Relaxed surfaces of HfAu (Pm-3m)

Miller indices refer to the conventional cell with roughly a = 3.4 Å. A slab's termination, or an adsorbate's site, needn't be the most stable one. Unless it was free, the lattice is the bulk crystal's, which may come from another functional.

A (110) slab (7 Au and 7 Hf atoms), relaxed in PBEsol with the first 6 atoms held:
14
Lattice="3.3592 0 0 0 4.7507 0 0 0 29.252" pbc="T T F"
Hf 0 0 12.251
Au 1.68 2.375 12.251
Au 1.68 0 14.626
Hf 0 2.375 14.626
Hf 0 0 17.001
Au 1.68 2.375 17.001
Hf 0 0 7.54
Au 1.68 2.375 7.575
Au 1.68 0 9.881
Hf 0 2.375 9.866
Au 1.68 0 19.371
Hf 0 2.375 19.387
Hf 0 0 21.712
Au 1.68 2.375 21.677

A (211) slab (11 Au and 11 Hf atoms), relaxed in PBEsol with the first 6 atoms held:
22
Lattice="4.7507 0 0 0 5.8184 0 0 0 28.714" pbc="T T F"
Au 0 0.97 12.986
Hf 0 3.879 12.986
Hf 2.375 1.939 14.357
Au 2.375 4.849 14.357
Hf 0 0 15.728
Au 0 2.909 15.728
Hf 0 0.447 7.763
Au 0 3.396 7.768
Au 2.375 1.619 8.37
Hf 2.375 4.437 8.852
Hf 0 2.185 10.243
Au 0 5.141 10.459
Au 2.375 3.392 11.406
Hf 2.375 0.45 11.64
Hf 2.375 3.428 17.074
Au 2.375 0.487 17.308
Au 0 4.556 18.255
Hf 0 1.694 18.471
Hf 2.375 5.26 19.862
Au 2.375 2.26 20.344
Au 0 0.483 20.946
Hf 0 3.432 20.951

A (111) slab (8 Au and 8 Hf atoms), relaxed in PBEsol with the first 6 atoms held:
16
Lattice="4.7507 0 0 2.3753 4.1142 0 0 0 29.5459" pbc="T T F"
Hf 4.751 2.743 12.349
Au 0 0 13.318
Hf 2.375 1.371 14.288
Au 4.751 2.743 15.258
Hf 0 0 16.228
Au 2.375 1.371 17.197
Au 0 0 7.841
Hf 2.375 1.371 8.589
Au 4.751 2.743 8.837
Hf 0 0 10.48
Au 2.375 1.371 11.38
Hf 4.751 2.743 18.281
Au 0 0 19.003
Hf 2.375 1.371 20.146
Au 4.751 2.743 21.427
Hf 0 0 21.687

A (221) slab (28 Au and 28 Hf atoms), relaxed in PBEsol with the first 26 atoms held:
56
Lattice="7.5115 0 0 -3.0046 9.0138 0 0 0 30.6764" pbc="T T F"
Au 5.258 4.257 11.979
Au 3.756 8.763 11.979
Hf 0 2.504 12.539
Hf -1.502 7.011 12.539
Au 2.253 0.751 13.099
Au 0.751 5.258 13.099
Hf 3.005 3.505 13.659
Hf 1.502 8.012 13.659
Au 5.258 1.753 14.218
Au 3.756 6.26 14.218
Hf 0 0 14.778
Hf -1.502 4.507 14.778
Au 0.751 2.754 15.338
Au -0.751 7.261 15.338
Hf 3.005 1.002 15.898
Hf 1.502 5.508 15.898
Au 3.756 3.756 16.458
Au 2.253 8.263 16.458
Hf 6.009 2.003 17.018
Hf 4.507 6.51 17.018
Au 0.751 0.25 17.578
Au -0.751 4.757 17.578
Hf 1.502 3.005 18.138
Hf 0 7.511 18.138
Au 3.756 1.252 18.697
Au 2.253 5.759 18.697
Au 0.923 0.298 7.825
Hf 1.494 3.069 8.37
Hf 0.033 7.423 8.374
Au 2.258 5.748 8.654
Au 3.725 1.227 8.783
Hf 2.986 8.48 9.127
Au 6.558 2.229 9.214
Hf 4.501 4.014 9.188
Au 5.104 6.651 9.257
Hf -0.093 4.963 10.308
Hf 1.408 0.472 10.396
Au 2.321 3.17 10.957
Au 0.754 7.876 10.965
Hf 4.637 1.542 11.418
Hf 3.032 6.024 11.384
Hf 4.48 3.992 19.292
Hf 2.874 8.473 19.258
Au 6.757 2.14 19.711
Au 5.191 6.845 19.72
Hf 1.596 0.53 20.28
Hf 0.093 5.052 20.369
Au 2.408 3.364 21.42
Hf 4.525 1.535 21.55
Hf 3.011 6.001 21.489
Au 0.954 7.786 21.462
Au 3.787 8.788 21.894
Au 5.253 4.267 22.022
Hf -0.033 2.593 22.302
Hf -1.494 6.946 22.306
Au 2.082 0.704 22.851

A (210) slab (20 Au and 20 Hf atoms), relaxed in PBEsol with the first 18 atoms held:
40
Lattice="3.3592 0 0 0 15.023 0 0 0 30.023" pbc="T T F"
Au 1.68 5.258 12.007
Au 1.68 12.77 12.007
Hf 0 0 12.758
Hf 0 7.511 12.758
Au 1.68 2.253 13.509
Au 1.68 9.765 13.509
Hf 0 4.507 14.26
Hf 0 12.018 14.26
Au 1.68 6.76 15.011
Au 1.68 14.272 15.011
Hf 0 1.502 15.763
Hf 0 9.014 15.763
Au 1.68 3.756 16.514
Au 1.68 11.267 16.514
Hf 0 6.009 17.265
Hf 0 13.521 17.265
Au 1.68 0.751 18.016
Au 1.68 8.263 18.016
Au 1.68 14.179 7.638
Hf 0 1.34 8.28
Hf 0 9.144 8.677
Au 1.68 3.499 8.995
Au 1.68 11.326 9.071
Hf 0 5.7 9.587
Hf 0 13.503 9.743
Au 1.68 7.785 10.388
Au 1.68 0.831 10.591
Hf 0 3.028 11.265
Hf 0 10.432 11.273
Hf 0 10.6 18.75
Hf 0 2.981 18.758
Au 1.68 5.179 19.432
Au 1.68 13.247 19.635
Hf 0 7.529 20.28
Hf 0 0.31 20.436
Au 1.68 2.51 21.028
Au 1.68 9.707 20.952
Hf 0 11.889 21.346
Hf 0 4.67 21.743
Au 1.68 6.853 22.385

A (310) slab (15 Au and 15 Hf atoms), relaxed in PBEsol with the first 14 atoms held:
30
Lattice="3.3592 0 0 0 10.6228 0 0 0 29.872" pbc="T T F"
Au 1.68 3.187 11.749
Hf 0 8.498 11.749
Au 1.68 0 12.811
Hf 0 5.311 12.811
Hf 0 2.125 13.874
Au 1.68 7.436 13.874
Au 1.68 4.249 14.936
Hf 0 9.561 14.936
Au 1.68 1.062 15.998
Hf 0 6.374 15.998
Hf 0 3.187 17.061
Au 1.68 8.498 17.061
Hf 0 0 18.123
Au 1.68 5.311 18.123
Au 1.68 4.978 7.561
Hf 0 0.017 7.923
Hf 0 7.037 8.45
Au 1.68 2.116 8.568
Au 1.68 9.061 9.409
Hf 0 4.149 9.623
Hf 0 0.963 10.667
Au 1.68 6.414 10.742
Au 1.68 2.085 19.13
Hf 0 7.535 19.205
Hf 0 4.35 20.249
Au 1.68 10.06 20.463
Au 1.68 6.382 21.304
Hf 0 1.461 21.422
Hf 0 8.481 21.949
Au 1.68 3.521 22.311
